Relaxed surfaces of TaTiVO6 (P42nm)

Miller indices refer to the conventional cell with roughly a = 4.6 Å, c = 9.1 Å. A slab's termination, or an adsorbate's site, needn't be the most stable one. Unless it was free, the lattice is the bulk crystal's, which may come from another functional.

A (100) slab with O2H added as an adsorbate (1 H, 50 O, 8 Ta, 8 Ti and 8 V atoms, net moment 1 μB), relaxed in r2SCAN+U with the first 24 atoms held:
75
Lattice="-9.3011 0 0 -4.6506 -9.048 0 0 0 23.7474" pbc="T T F"
O -11.041 -5.979 6.111
O -6.403 -5.978 6.106
O -6.295 -3.003 6.183
O -1.644 -3.003 6.183
O -6.223 -0.061 6.221
O -1.565 -0.061 6.225
V -11.514 -7.557 7.087
V -6.863 -7.557 7.089
Ti -6.793 -1.47 7.145
Ti -2.141 -1.469 7.145
Ta -11.476 -4.526 7.209
Ta -6.828 -4.526 7.209
O -8.025 -3.048 7.941
O -3.373 -3.048 7.941
O -7.98 -0.022 7.945
O -3.332 -0.021 7.94
O -7.993 -5.986 8.013
O -3.342 -5.988 8.008
O -10.205 -7.525 8.603
O -5.554 -7.525 8.604
O -10.211 -4.569 8.558
O -5.56 -4.571 8.555
O -5.588 -1.508 8.57
O -0.938 -1.507 8.572
V -9.195 -3.029 9.442
Ta -9.221 -0.014 9.439
Ta -4.582 -0.014 9.436
Ti -9.189 -6.065 9.464
Ti -4.551 -6.058 9.481
V -4.55 -3.04 9.455
O -8.309 -7.549 10.324
O -3.64 -4.556 10.349
O -8.268 -1.444 10.337
O -12.986 -7.541 10.354
O -8.338 -4.557 10.373
O -3.642 -1.447 10.382
O -10.614 -6.004 10.871
O -5.964 -5.944 10.905
O -6.001 -3.059 10.909
O -10.663 -2.979 10.888
O -5.988 -0.022 10.879
O -1.34 -0.049 10.905
Ti -6.833 -1.583 11.746
V -11.514 -7.56 11.801
V -6.889 -7.552 11.794
Ta -11.499 -4.531 11.773
Ti -2.229 -1.526 11.79
Ta -6.97 -4.567 11.874
O -7.876 -2.968 12.635
O -7.924 -6.084 12.695
O -3.212 -5.994 12.709
O -3.194 -3.036 12.683
O -7.886 -0.043 12.658
O -3.228 -0.039 12.721
O -10.105 -4.498 13.12
O -5.629 -1.454 13.188
O -10.363 -7.577 13.331
O -5.649 -7.59 13.259
O -5.651 -4.545 13.325
O -1.043 -1.46 13.304
Ta -9.169 -9.033 14.045
Ta -9.129 -0.026 14
Ti -4.485 -6.027 14.062
Ti -9.151 -5.947 14.218
V -4.514 -3.033 14.156
V -9.228 -3.064 14.267
O -8.293 -4.536 14.889
O -8.537 -1.553 15.01
O -3.975 -7.563 15.05
O -8.618 -7.508 15.087
O -3.922 -4.653 15.072
O -4.183 -1.455 15.175
O -10.597 -3.506 15.385
H -11.72 -4.969 15.519
O -10.715 -4.924 15.614

A (100) slab (48 O, 8 Ta, 8 Ti and 8 V atoms), relaxed in r2SCAN+U with the first 24 atoms held:
72
Lattice="-9.3011 0 0 -4.6506 -9.048 0 0 0 23.7474" pbc="T T F"
O -11.041 -5.979 6.111
O -6.403 -5.978 6.106
O -6.295 -3.003 6.183
O -1.644 -3.003 6.183
O -6.223 -0.061 6.221
O -1.565 -0.061 6.225
V -11.514 -7.557 7.087
V -6.863 -7.557 7.089
Ti -6.793 -1.47 7.145
Ti -2.141 -1.469 7.145
Ta -11.476 -4.526 7.209
Ta -6.828 -4.526 7.209
O -8.025 -3.048 7.941
O -3.373 -3.048 7.941
O -7.98 -0.022 7.945
O -3.332 -0.021 7.94
O -7.993 -5.986 8.013
O -3.342 -5.988 8.008
O -10.205 -7.525 8.603
O -5.554 -7.525 8.604
O -10.211 -4.569 8.558
O -5.56 -4.571 8.555
O -5.588 -1.508 8.57
O -0.938 -1.507 8.572
V -9.197 -3.032 9.447
V -4.546 -3.033 9.445
Ta -9.225 -0.013 9.439
Ta -4.576 -0.013 9.439
Ti -9.192 -6.064 9.472
Ti -4.541 -6.063 9.472
O -12.97 -7.545 10.337
O -8.319 -7.546 10.337
O -8.314 -4.557 10.357
O -3.662 -4.558 10.355
O -8.277 -1.446 10.354
O -3.626 -1.446 10.352
O -10.603 -5.971 10.899
O -5.951 -5.97 10.898
O -10.645 -3.022 10.915
O -5.994 -3.023 10.914
O -5.987 -0.034 10.894
O -1.337 -0.033 10.897
V -11.522 -7.556 11.806
V -6.871 -7.557 11.807
Ta -11.551 -4.537 11.814
Ta -6.9 -4.537 11.813
Ti -6.867 -1.54 11.779
Ti -2.216 -1.539 11.779
O -7.879 -3 12.649
O -3.229 -3.001 12.649
O -7.913 -6.032 12.681
O -3.263 -6.031 12.681
O -7.884 -0.046 12.695
O -3.234 -0.047 12.696
O -5.667 -1.463 13.239
O -1.017 -1.463 13.242
O -10.351 -7.572 13.312
O -5.698 -7.572 13.31
O -10.305 -4.544 13.306
O -5.657 -4.544 13.31
Ta -9.15 -0.002 14.043
Ta -4.502 -0.002 14.042
Ti -9.117 -5.994 14.107
Ti -4.467 -5.993 14.107
V -9.189 -3.033 14.165
V -4.538 -3.033 14.163
O -8.548 -4.585 15.031
O -3.895 -4.585 15.029
O -8.618 -7.527 15.067
O -3.968 -7.527 15.069
O -8.72 -1.454 15.143
O -4.077 -1.454 15.145
